Relaxed structures: P-3m1 Sb2Te(0001) on P-4m2 Ga2AsP(100) [zincblende (110)]

8 cells of Sb2Te(0001) on 6 of Ga2AsP(100), with [1-100] along [010]; the film is strained by +4.7% and −3.4% in the plane and −0.7% along its normal. The learned potential PET-MAD placed the film on the substrate, for up to three pairs of terminations. DFT then relaxed up to 6 Å on each side of the interface, with the rest of the substrate held and the rest of the film rigid, and the same atoms of each slab alone.

The interface (36 As, 72 Ga, 36 P, 48 Sb and 24 Te atoms), relaxed in r2SCAN+rVV10:
216
Lattice="7.8245 0 0 0 16.6834 0 0 0 53.76" pbc="T T F"
As 0 0.17 7.219
As 3.912 0.17 7.219
As 0 5.731 7.219
As 3.912 5.731 7.219
As 0 11.292 7.219
As 3.912 11.292 7.219
Ga 1.956 4.547 7.955
Ga 5.868 4.547 7.955
Ga 1.956 10.108 7.955
Ga 5.868 10.108 7.955
Ga 1.956 15.67 7.955
Ga 5.868 15.67 7.955
Ga 0.007 1.435 9.341
Ga 3.919 1.435 9.341
Ga 0.007 6.996 9.341
Ga 3.919 6.996 9.341
Ga 0.007 12.557 9.341
Ga 3.919 12.557 9.341
P 1.961 2.784 9.488
P 5.874 2.784 9.488
P 1.961 8.345 9.488
P 5.874 8.345 9.488
P 1.961 13.906 9.488
P 5.874 13.906 9.488
As 0.004 0.038 11.381
As 3.916 0.038 11.381
Ga 1.96 4.15 11.438
Ga 5.872 4.15 11.438
As 0.004 5.599 11.381
As 3.916 5.599 11.381
Ga 1.96 9.711 11.438
Ga 5.872 9.711 11.438
As 0.004 11.16 11.381
As 3.916 11.16 11.381
Ga 1.96 15.273 11.438
Ga 5.872 15.273 11.438
Ga 0 1.439 13.366
Ga 3.912 1.439 13.366
P 1.956 2.781 13.366
P 5.868 2.781 13.366
Ga 0 7 13.366
Ga 3.912 7 13.366
P 1.956 8.342 13.366
P 5.868 8.342 13.366
Ga 0 12.561 13.366
Ga 3.912 12.561 13.366
P 1.956 13.903 13.366
P 5.868 13.903 13.366
As 0 0 15.322
As 3.912 0 15.322
Ga 1.956 4.122 15.322
Ga 5.868 4.122 15.322
As 0 5.561 15.322
As 3.912 5.561 15.322
Ga 1.956 9.683 15.322
Ga 5.868 9.683 15.322
As 0 11.122 15.322
As 3.912 11.122 15.322
Ga 1.956 15.244 15.322
Ga 5.868 15.244 15.322
Ga 0 1.439 17.278
Ga 3.912 1.439 17.278
P 1.956 2.781 17.278
P 5.868 2.781 17.278
Ga 0 7 17.278
Ga 3.912 7 17.278
P 1.956 8.342 17.278
P 5.868 8.342 17.278
Ga 0 12.561 17.278
Ga 3.912 12.561 17.278
P 1.956 13.903 17.278
P 5.868 13.903 17.278
As 0 0 19.234
As 3.912 0 19.234
Ga 1.956 4.122 19.234
Ga 5.868 4.122 19.234
As 0 5.561 19.234
As 3.912 5.561 19.234
Ga 1.956 9.683 19.234
Ga 5.868 9.683 19.234
As 0 11.122 19.234
As 3.912 11.122 19.234
Ga 1.956 15.244 19.234
Ga 5.868 15.244 19.234
Ga 0 1.439 21.19
Ga 3.912 1.439 21.19
P 1.956 2.781 21.19
P 5.868 2.781 21.19
Ga 0 7 21.19
Ga 3.912 7 21.19
P 1.956 8.342 21.19
P 5.868 8.342 21.19
Ga 0 12.561 21.19
Ga 3.912 12.561 21.19
P 1.956 13.903 21.19
P 5.868 13.903 21.19
As 0 0 23.146
As 3.912 0 23.146
Ga 1.956 4.122 23.146
Ga 5.868 4.122 23.146
As 0 5.561 23.146
As 3.912 5.561 23.146
Ga 1.956 9.683 23.146
Ga 5.868 9.683 23.146
As 0 11.122 23.146
As 3.912 11.122 23.146
Ga 1.956 15.244 23.146
Ga 5.868 15.244 23.146
Ga 3.907 1.448 25.091
Ga 7.817 1.438 25.128
P 1.953 2.784 25.101
P 5.859 2.79 25.107
Ga 3.906 6.992 25.117
Ga 7.818 6.979 25.12
P 1.947 8.326 25.078
P 5.864 8.331 25.095
Ga 3.904 12.55 25.121
Ga 7.819 12.585 25.067
P 1.951 13.911 25.102
P 5.859 13.9 25.078
Ga 1.928 9.659 27.023
As 7.809 11.097 26.995
Ga 5.874 15.216 27.04
As 3.908 16.632 27.029
As 7.802 0.009 27.121
Ga 1.978 4.098 27.079
Ga 5.823 4.117 27.082
As 7.82 5.513 27.087
As 3.894 5.589 27.125
Ga 5.861 9.659 27.058
As 3.892 11.09 27.084
Ga 1.923 15.238 27.079
Ga 7.801 12.85 28.597
Ga 3.905 1.599 28.753
Ga 3.88 7.364 28.802
Ga 7.792 1.698 28.889
Ga 7.811 7.159 28.852
Ga 3.88 12.737 28.862
P 1.981 2.882 29.094
P 5.804 2.929 29.112
P 1.88 8.544 29.071
P 5.902 8.502 29.102
P 1.924 14.029 29.111
P 5.84 14.021 29.06
Sb 7.695 10.083 31.373
Sb 3.76 16.347 31.407
Sb 3.819 3.893 31.453
Sb 7.678 5.889 31.502
Sb 3.775 12.082 31.606
Sb 7.735 14.29 31.587
Sb 7.688 1.591 31.705
Sb 3.785 7.837 31.705
Sb 5.039 1.726 33.011
Sb 1.238 3.809 32.98
Sb 1.127 8 33.011
Sb 5.205 10.019 33.011
Sb 1.203 12.111 33.044
Sb 5.088 14.268 32.986
Sb 1.345 16.284 33.133
Sb 5.218 5.823 33.157
Sb 6.527 7.966 35.349
Sb 2.631 14.222 35.344
Sb 2.609 1.721 35.352
Sb 6.54 3.802 35.354
Sb 2.616 5.891 35.364
Sb 2.616 10.07 35.354
Sb 6.525 12.15 35.352
Sb 6.525 16.322 35.365
Sb 0.049 1.72 36.867
Sb 3.962 3.805 36.867
Sb 0.049 5.891 36.867
Sb 3.962 7.976 36.867
Sb 0.049 10.062 36.867
Sb 3.962 12.147 36.867
Sb 0.049 14.233 36.867
Sb 3.962 16.318 36.867
Te 5.191 1.72 39.398
Te 1.278 3.806 39.398
Te 5.191 5.891 39.398
Te 1.278 7.976 39.398
Te 5.191 10.062 39.398
Te 1.278 12.147 39.398
Te 5.191 14.233 39.398
Te 1.278 16.318 39.398
Sb 2.598 1.72 41.078
Sb 6.51 3.806 41.078
Sb 2.598 5.891 41.078
Sb 6.51 7.977 41.078
Sb 2.598 10.062 41.078
Sb 6.51 12.148 41.078
Sb 2.598 14.233 41.078
Sb 6.51 16.318 41.078
Te 0.119 1.721 42.985
Te 4.032 3.807 42.985
Te 0.119 5.892 42.985
Te 4.032 7.977 42.985
Te 0.119 10.063 42.985
Te 4.032 12.148 42.985
Te 0.119 14.234 42.985
Te 4.032 16.319 42.985
Sb 5.436 1.726 44.937
Sb 1.523 3.812 44.937
Sb 5.436 5.897 44.937
Sb 1.523 7.982 44.937
Sb 5.436 10.068 44.937
Sb 1.523 12.153 44.937
Sb 5.436 14.239 44.937
Sb 1.523 16.324 44.937
Te 2.867 1.72 46.593
Te 6.78 3.806 46.593
Te 2.867 5.891 46.593
Te 6.78 7.976 46.593
Te 2.867 10.062 46.593
Te 6.78 12.147 46.593
Te 2.867 14.233 46.593
Te 6.78 16.318 46.593

The strained slab of P-3m1 Sb2Te(0001) alone (48 Sb and 24 Te atoms), relaxed in r2SCAN+rVV10:
72
Lattice="7.8245 0 0 0 16.6834 0 0 0 28.8" pbc="T T F"
Sb 7.693 1.717 6.845
Sb 3.781 3.802 6.845
Sb 7.693 5.888 6.845
Sb 3.781 7.973 6.845
Sb 7.693 10.059 6.845
Sb 3.781 12.144 6.845
Sb 7.693 14.229 6.845
Sb 3.781 16.315 6.845
Sb 5.109 1.717 8.356
Sb 1.197 3.802 8.356
Sb 5.109 5.888 8.356
Sb 1.197 7.973 8.356
Sb 5.109 10.059 8.356
Sb 1.197 12.144 8.356
Sb 5.109 14.23 8.356
Sb 1.197 16.315 8.356
Sb 2.617 1.716 10.685
Sb 6.529 3.802 10.685
Sb 2.617 5.887 10.685
Sb 6.529 7.973 10.685
Sb 2.617 10.058 10.685
Sb 6.529 12.144 10.685
Sb 2.617 14.229 10.685
Sb 6.529 16.314 10.685
Sb 0.046 1.716 12.189
Sb 3.958 3.802 12.189
Sb 0.046 5.887 12.189
Sb 3.958 7.973 12.189
Sb 0.046 10.058 12.189
Sb 3.958 12.143 12.189
Sb 0.046 14.229 12.189
Sb 3.958 16.314 12.189
Te 5.187 1.716 14.721
Te 1.275 3.802 14.721
Te 5.187 5.887 14.721
Te 1.275 7.973 14.721
Te 5.187 10.058 14.721
Te 1.275 12.144 14.721
Te 5.187 14.229 14.721
Te 1.275 16.314 14.721
Sb 2.594 1.717 16.4
Sb 6.506 3.802 16.4
Sb 2.594 5.888 16.4
Sb 6.506 7.973 16.4
Sb 2.594 10.058 16.4
Sb 6.506 12.144 16.4
Sb 2.594 14.229 16.4
Sb 6.506 16.315 16.4
Te 0.116 1.717 18.307
Te 4.028 3.803 18.307
Te 0.116 5.888 18.307
Te 4.028 7.974 18.307
Te 0.116 10.059 18.307
Te 4.028 12.145 18.307
Te 0.116 14.23 18.307
Te 4.028 16.315 18.307
Sb 5.432 1.722 20.259
Sb 1.52 3.808 20.259
Sb 5.432 5.893 20.259
Sb 1.52 7.979 20.259
Sb 5.432 10.064 20.259
Sb 1.52 12.149 20.259
Sb 5.432 14.235 20.259
Sb 1.52 16.32 20.259
Te 2.864 1.716 21.915
Te 6.776 3.802 21.915
Te 2.864 5.887 21.915
Te 6.776 7.973 21.915
Te 2.864 10.058 21.915
Te 6.776 12.144 21.915
Te 2.864 14.229 21.915
Te 6.776 16.314 21.915

The interface (36 As, 72 Ga, 36 P, 48 Sb and 24 Te atoms), relaxed in r2SCAN+rVV10:
216
Lattice="7.8245 0 0 0 16.6834 0 0 0 53.76" pbc="T T F"
P 1.956 2.947 7.207
P 5.869 2.947 7.207
P 1.956 8.508 7.207
P 5.869 8.508 7.207
P 1.956 14.069 7.207
P 5.869 14.069 7.207
Ga 3.911 1.808 7.748
Ga 7.823 1.808 7.748
Ga 3.911 7.369 7.748
Ga 7.823 7.369 7.748
Ga 3.911 12.93 7.748
Ga 7.823 12.93 7.748
Ga 1.961 4.116 9.275
Ga 5.874 4.116 9.275
As 0.005 5.553 9.318
As 3.917 5.553 9.318
Ga 1.961 9.678 9.275
Ga 5.874 9.678 9.275
As 0.005 11.114 9.318
As 3.917 11.114 9.318
Ga 1.961 15.239 9.275
Ga 5.874 15.239 9.275
As 0.005 16.675 9.318
As 3.917 16.675 9.318
Ga 0.002 1.444 11.289
Ga 3.914 1.444 11.289
P 1.958 2.796 11.275
P 5.87 2.796 11.275
Ga 0.002 7.005 11.289
Ga 3.914 7.005 11.289
P 1.958 8.357 11.275
P 5.87 8.357 11.275
Ga 0.002 12.566 11.289
Ga 3.914 12.566 11.289
P 1.958 13.918 11.275
P 5.87 13.918 11.275
As 0 0 13.236
As 3.912 0 13.236
Ga 1.956 4.122 13.236
Ga 5.868 4.122 13.236
As 0 5.561 13.236
As 3.912 5.561 13.236
Ga 1.956 9.683 13.236
Ga 5.868 9.683 13.236
As 0 11.122 13.236
As 3.912 11.122 13.236
Ga 1.956 15.244 13.236
Ga 5.868 15.244 13.236
Ga 0 1.439 15.192
Ga 3.912 1.439 15.192
P 1.956 2.781 15.192
P 5.868 2.781 15.192
Ga 0 7 15.192
Ga 3.912 7 15.192
P 1.956 8.342 15.192
P 5.868 8.342 15.192
Ga 0 12.561 15.192
Ga 3.912 12.561 15.192
P 1.956 13.903 15.192
P 5.868 13.903 15.192
As 0 0 17.148
As 3.912 0 17.148
Ga 1.956 4.122 17.148
Ga 5.868 4.122 17.148
As 0 5.561 17.148
As 3.912 5.561 17.148
Ga 1.956 9.683 17.148
Ga 5.868 9.683 17.148
As 0 11.122 17.148
As 3.912 11.122 17.148
Ga 1.956 15.244 17.148
Ga 5.868 15.244 17.148
Ga 0 1.439 19.105
Ga 3.912 1.439 19.105
P 1.956 2.781 19.105
P 5.868 2.781 19.105
Ga 0 7 19.105
Ga 3.912 7 19.105
P 1.956 8.342 19.105
P 5.868 8.342 19.105
Ga 0 12.561 19.105
Ga 3.912 12.561 19.105
P 1.956 13.903 19.105
P 5.868 13.903 19.105
As 0 0 21.061
As 3.912 0 21.061
Ga 1.956 4.122 21.061
Ga 5.868 4.122 21.061
As 0 5.561 21.061
As 3.912 5.561 21.061
Ga 1.956 9.683 21.061
Ga 5.868 9.683 21.061
As 0 11.122 21.061
As 3.912 11.122 21.061
Ga 1.956 15.244 21.061
Ga 5.868 15.244 21.061
Ga 0 1.439 23.017
Ga 3.912 1.439 23.017
P 1.956 2.781 23.017
P 5.868 2.781 23.017
Ga 0 7 23.017
Ga 3.912 7 23.017
P 1.956 8.342 23.017
P 5.868 8.342 23.017
Ga 0 12.561 23.017
Ga 3.912 12.561 23.017
P 1.956 13.903 23.017
P 5.868 13.903 23.017
Ga 5.864 4.151 24.927
Ga 1.952 9.708 24.933
As 3.908 0.011 24.99
As 7.82 0.012 24.989
Ga 1.95 4.119 24.976
As 0.001 5.58 25.001
As 3.9 5.571 24.976
Ga 5.862 9.686 24.976
As 3.911 11.145 25.004
As 7.815 11.135 24.982
Ga 1.952 15.254 24.963
Ga 5.865 15.253 24.96
P 1.946 2.756 26.933
P 5.851 2.775 26.859
P 1.945 8.327 26.871
P 5.848 8.327 26.936
P 1.938 13.909 26.926
P 5.867 13.886 26.912
Ga 3.912 1.414 26.993
Ga 7.798 1.429 26.981
Ga 3.892 6.979 26.968
Ga 7.811 6.988 27.014
Ga 0 12.542 26.977
Ga 3.893 12.566 27.009
Ga 5.839 4.506 28.399
Ga 1.942 10.032 28.435
Ga 5.861 15.473 28.624
Ga 1.927 15.597 28.567
Ga 1.935 4.325 28.681
Ga 5.841 9.937 28.655
As 3.922 0.152 29.09
As 7.78 0.2 29.085
As 3.875 5.73 29.059
As 7.808 5.697 29.11
As 3.886 11.291 29.104
As 7.808 11.272 29.063
Sb 5.739 13.847 31.422
Sb 5.785 1.366 31.505
Sb 1.847 3.354 31.497
Sb 1.832 7.577 31.459
Sb 5.759 9.527 31.579
Sb 1.892 11.786 31.599
Sb 1.846 15.755 31.639
Sb 5.788 5.444 31.673
Sb 3.204 1.274 32.995
Sb 3.117 5.475 33.017
Sb 3.182 9.61 33.05
Sb 7.053 11.738 32.965
Sb 7.041 15.888 33.02
Sb 7.181 3.353 33.114
Sb 7.184 7.538 33.104
Sb 3.307 13.79 33.142
Sb 0.688 1.299 35.358
Sb 4.595 3.38 35.369
Sb 0.695 5.46 35.353
Sb 4.595 7.556 35.369
Sb 0.679 9.643 35.363
Sb 4.608 11.719 35.353
Sb 0.683 13.809 35.371
Sb 4.593 15.892 35.358
Sb 5.94 1.296 36.875
Sb 2.028 3.381 36.875
Sb 5.94 5.467 36.875
Sb 2.028 7.552 36.875
Sb 5.94 9.638 36.875
Sb 2.028 11.723 36.875
Sb 5.94 13.809 36.875
Sb 2.028 15.894 36.875
Te 3.257 1.296 39.406
Te 7.169 3.382 39.406
Te 3.257 5.467 39.406
Te 7.169 7.553 39.406
Te 3.257 9.638 39.406
Te 7.169 11.723 39.406
Te 3.257 13.809 39.406
Te 7.169 15.894 39.406
Sb 0.664 1.296 41.085
Sb 4.577 3.382 41.085
Sb 0.664 5.467 41.085
Sb 4.577 7.553 41.085
Sb 0.664 9.638 41.085
Sb 4.577 11.724 41.085
Sb 0.664 13.809 41.085
Sb 4.577 15.895 41.085
Te 6.01 1.297 42.992
Te 2.098 3.383 42.992
Te 6.01 5.468 42.992
Te 2.098 7.553 42.992
Te 6.01 9.639 42.992
Te 2.098 11.724 42.992
Te 6.01 13.81 42.992
Te 2.098 15.895 42.992
Sb 3.502 1.302 44.944
Sb 7.414 3.388 44.944
Sb 3.502 5.473 44.944
Sb 7.414 7.558 44.944
Sb 3.502 9.644 44.944
Sb 7.414 11.729 44.944
Sb 3.502 13.815 44.944
Sb 7.414 15.9 44.944
Te 0.934 1.296 46.601
Te 4.846 3.382 46.601
Te 0.934 5.467 46.601
Te 4.846 7.553 46.601
Te 0.934 9.638 46.601
Te 4.846 11.723 46.601
Te 0.934 13.809 46.601
Te 4.846 15.894 46.601

The interface (36 As, 72 Ga, 36 P, 48 Sb and 24 Te atoms), relaxed in r2SCAN+rVV10:
216
Lattice="7.8245 0 0 0 16.6834 0 0 0 53.76" pbc="T T F"
As 0 0.17 7.138
As 3.912 0.17 7.138
As 0 5.731 7.138
As 3.912 5.731 7.138
As 0 11.292 7.138
As 3.912 11.292 7.138
Ga 1.956 4.547 7.874
Ga 5.868 4.547 7.874
Ga 1.956 10.108 7.874
Ga 5.868 10.108 7.874
Ga 1.956 15.67 7.874
Ga 5.868 15.67 7.874
Ga 0.007 1.435 9.26
Ga 3.919 1.435 9.26
Ga 0.007 6.996 9.26
Ga 3.919 6.996 9.26
Ga 0.007 12.557 9.26
Ga 3.919 12.557 9.26
P 1.961 2.784 9.408
P 5.874 2.784 9.408
P 1.961 8.345 9.408
P 5.874 8.345 9.408
P 1.961 13.906 9.408
P 5.874 13.906 9.408
As 0.004 0.038 11.3
As 3.916 0.038 11.3
As 0.004 5.599 11.3
As 3.916 5.599 11.3
As 0.004 11.16 11.3
As 3.916 11.16 11.3
Ga 1.96 4.15 11.358
Ga 5.872 4.15 11.358
Ga 1.96 9.711 11.358
Ga 5.872 9.711 11.358
Ga 1.96 15.273 11.358
Ga 5.872 15.273 11.358
Ga 0 1.439 13.285
Ga 3.912 1.439 13.285
P 1.956 2.781 13.285
P 5.868 2.781 13.285
Ga 0 7 13.285
Ga 3.912 7 13.285
P 1.956 8.342 13.285
P 5.868 8.342 13.285
Ga 0 12.561 13.285
Ga 3.912 12.561 13.285
P 1.956 13.903 13.285
P 5.868 13.903 13.285
As 0 0 15.241
As 3.912 0 15.241
Ga 1.956 4.122 15.241
Ga 5.868 4.122 15.241
As 0 5.561 15.241
As 3.912 5.561 15.241
Ga 1.956 9.683 15.241
Ga 5.868 9.683 15.241
As 0 11.122 15.241
As 3.912 11.122 15.241
Ga 1.956 15.244 15.241
Ga 5.868 15.244 15.241
Ga 0 1.439 17.198
Ga 3.912 1.439 17.198
P 1.956 2.781 17.198
P 5.868 2.781 17.198
Ga 0 7 17.198
Ga 3.912 7 17.198
P 1.956 8.342 17.198
P 5.868 8.342 17.198
Ga 0 12.561 17.198
Ga 3.912 12.561 17.198
P 1.956 13.903 17.198
P 5.868 13.903 17.198
As 0 0 19.154
As 3.912 0 19.154
Ga 1.956 4.122 19.154
Ga 5.868 4.122 19.154
As 0 5.561 19.154
As 3.912 5.561 19.154
Ga 1.956 9.683 19.154
Ga 5.868 9.683 19.154
As 0 11.122 19.154
As 3.912 11.122 19.154
Ga 1.956 15.244 19.154
Ga 5.868 15.244 19.154
Ga 0 1.439 21.11
Ga 3.912 1.439 21.11
P 1.956 2.781 21.11
P 5.868 2.781 21.11
Ga 0 7 21.11
Ga 3.912 7 21.11
P 1.956 8.342 21.11
P 5.868 8.342 21.11
Ga 0 12.561 21.11
Ga 3.912 12.561 21.11
P 1.956 13.903 21.11
P 5.868 13.903 21.11
As 0 0 23.066
As 3.912 0 23.066
Ga 1.956 4.122 23.066
Ga 5.868 4.122 23.066
As 0 5.561 23.066
As 3.912 5.561 23.066
Ga 1.956 9.683 23.066
Ga 5.868 9.683 23.066
As 0 11.122 23.066
As 3.912 11.122 23.066
Ga 1.956 15.244 23.066
Ga 5.868 15.244 23.066
Ga 3.906 1.422 25.04
Ga 7.82 1.444 25.01
P 1.954 2.778 25.015
P 5.859 2.774 25.004
Ga 3.907 7.012 25.005
Ga 7.819 6.995 25.034
P 1.948 8.345 25.011
P 5.866 8.349 25.02
Ga 3.907 12.557 25.031
Ga 7.82 12.558 25.029
P 1.951 13.902 25.015
P 5.864 13.901 25.016
Ga 1.945 4.098 26.99
Ga 5.854 4.096 26.967
As 3.902 5.531 26.954
As 7.811 5.537 27.004
Ga 1.949 9.667 26.982
Ga 5.853 9.674 26.995
As 3.899 11.118 27.016
As 7.817 11.102 27.001
Ga 1.934 15.219 26.988
Ga 5.865 15.213 26.994
As 3.902 16.652 27.016
As 7.811 16.663 26.972
Ga 7.808 1.783 28.546
Ga 3.897 7.301 28.554
Ga 3.898 1.666 28.742
Ga 7.802 7.258 28.704
Ga 3.889 12.892 28.664
Ga 7.807 12.764 28.752
P 1.949 2.931 29.037
P 5.843 2.943 29.01
P 1.942 8.478 29.01
P 5.843 8.488 29.033
P 1.912 14.068 29.035
P 5.873 14.052 29.039
Te 7.729 11.123 31.446
Te 3.829 0.587 31.543
Te 3.817 4.847 31.544
Te 7.744 6.759 31.632
Te 7.741 15.319 31.602
Te 7.741 2.673 31.745
Te 3.845 9.014 31.683
Te 3.816 13.021 31.711
Sb 1.232 13.111 33.203
Sb 1.295 0.596 33.331
Sb 5.194 2.703 33.258
Sb 1.363 4.765 33.309
Sb 5.189 6.845 33.267
Sb 1.373 8.963 33.287
Sb 5.238 11.029 33.325
Sb 5.291 15.225 33.299
Te 6.55 0.632 35.196
Te 6.556 4.774 35.248
Te 2.638 6.922 35.193
Te 2.645 11.049 35.195
Te 6.566 13.168 35.25
Te 2.664 2.721 35.3
Te 6.585 8.95 35.307
Te 2.672 15.196 35.295
Sb 4.095 0.627 37.201
Sb 0.183 2.712 37.201
Sb 4.095 4.798 37.201
Sb 0.183 6.883 37.201
Sb 4.095 8.968 37.201
Sb 0.183 11.054 37.201
Sb 4.095 13.139 37.201
Sb 0.183 15.225 37.201
Te 1.501 0.627 38.88
Te 5.413 2.713 38.88
Te 1.501 4.798 38.88
Te 5.413 6.883 38.88
Te 1.501 8.969 38.88
Te 5.413 11.054 38.88
Te 1.501 13.14 38.88
Te 5.413 15.225 38.88
Sb 6.641 0.63 41.409
Sb 2.728 2.715 41.409
Sb 6.641 4.801 41.409
Sb 2.728 6.886 41.409
Sb 6.641 8.971 41.409
Sb 2.728 11.057 41.409
Sb 6.641 13.142 41.409
Sb 2.728 15.228 41.409
Sb 4.083 0.628 42.899
Sb 0.171 2.714 42.899
Sb 4.083 4.799 42.899
Sb 0.171 6.885 42.899
Sb 4.083 8.97 42.899
Sb 0.171 11.056 42.899
Sb 4.083 13.141 42.899
Sb 0.171 15.226 42.899
Sb 1.578 0.631 45.205
Sb 5.491 2.716 45.205
Sb 1.578 4.802 45.205
Sb 5.491 6.887 45.205
Sb 1.578 8.973 45.205
Sb 5.491 11.058 45.205
Sb 1.578 13.143 45.205
Sb 5.491 15.229 45.205
Sb 6.845 0.63 46.705
Sb 2.933 2.715 46.705
Sb 6.845 4.801 46.705
Sb 2.933 6.886 46.705
Sb 6.845 8.971 46.705
Sb 2.933 11.057 46.705
Sb 6.845 13.142 46.705
Sb 2.933 15.228 46.705

The strained slab of P-3m1 Sb2Te(0001) alone (48 Sb and 24 Te atoms), relaxed in r2SCAN+rVV10:
72
Lattice="7.8245 0 0 0 16.6834 0 0 0 28.8" pbc="T T F"
Te 3.823 0.621 6.851
Te 7.735 2.707 6.852
Te 3.823 4.792 6.852
Te 7.735 6.877 6.852
Te 3.823 8.963 6.852
Te 7.736 11.049 6.851
Te 3.824 13.134 6.851
Te 7.736 15.219 6.851
Sb 1.265 0.621 8.509
Sb 5.176 2.706 8.509
Sb 1.264 4.792 8.509
Sb 5.176 6.877 8.509
Sb 1.264 8.963 8.509
Sb 5.178 11.048 8.509
Sb 1.266 13.133 8.509
Sb 5.177 15.219 8.509
Te 6.567 0.621 10.464
Te 2.655 2.706 10.464
Te 6.567 4.792 10.464
Te 2.655 6.877 10.464
Te 6.567 8.962 10.464
Te 2.655 11.047 10.464
Te 6.568 13.133 10.463
Te 2.655 15.219 10.464
Sb 4.089 0.62 12.408
Sb 0.177 2.706 12.408
Sb 4.089 4.791 12.408
Sb 0.177 6.876 12.408
Sb 4.089 8.962 12.408
Sb 0.177 11.047 12.408
Sb 4.089 13.133 12.408
Sb 0.177 15.218 12.408
Te 1.495 0.621 14.087
Te 5.407 2.706 14.087
Te 1.495 4.792 14.087
Te 5.407 6.877 14.087
Te 1.495 8.962 14.087
Te 5.407 11.048 14.087
Te 1.495 13.133 14.087
Te 5.407 15.219 14.087
Sb 6.634 0.623 16.616
Sb 2.722 2.708 16.616
Sb 6.634 4.794 16.616
Sb 2.722 6.879 16.616
Sb 6.634 8.965 16.616
Sb 2.722 11.05 16.616
Sb 6.634 13.136 16.616
Sb 2.722 15.221 16.616
Sb 4.077 0.622 18.106
Sb 0.165 2.707 18.106
Sb 4.077 4.793 18.106
Sb 0.165 6.878 18.106
Sb 4.077 8.964 18.106
Sb 0.165 11.049 18.106
Sb 4.077 13.134 18.106
Sb 0.165 15.22 18.106
Sb 1.572 0.624 20.412
Sb 5.484 2.71 20.412
Sb 1.572 4.795 20.412
Sb 5.484 6.881 20.412
Sb 1.572 8.966 20.412
Sb 5.484 11.052 20.412
Sb 1.572 13.137 20.412
Sb 5.484 15.222 20.412
Sb 6.838 0.623 21.913
Sb 2.926 2.709 21.913
Sb 6.838 4.794 21.913
Sb 2.926 6.879 21.913
Sb 6.838 8.965 21.913
Sb 2.926 11.05 21.913
Sb 6.838 13.136 21.913
Sb 2.926 15.221 21.913
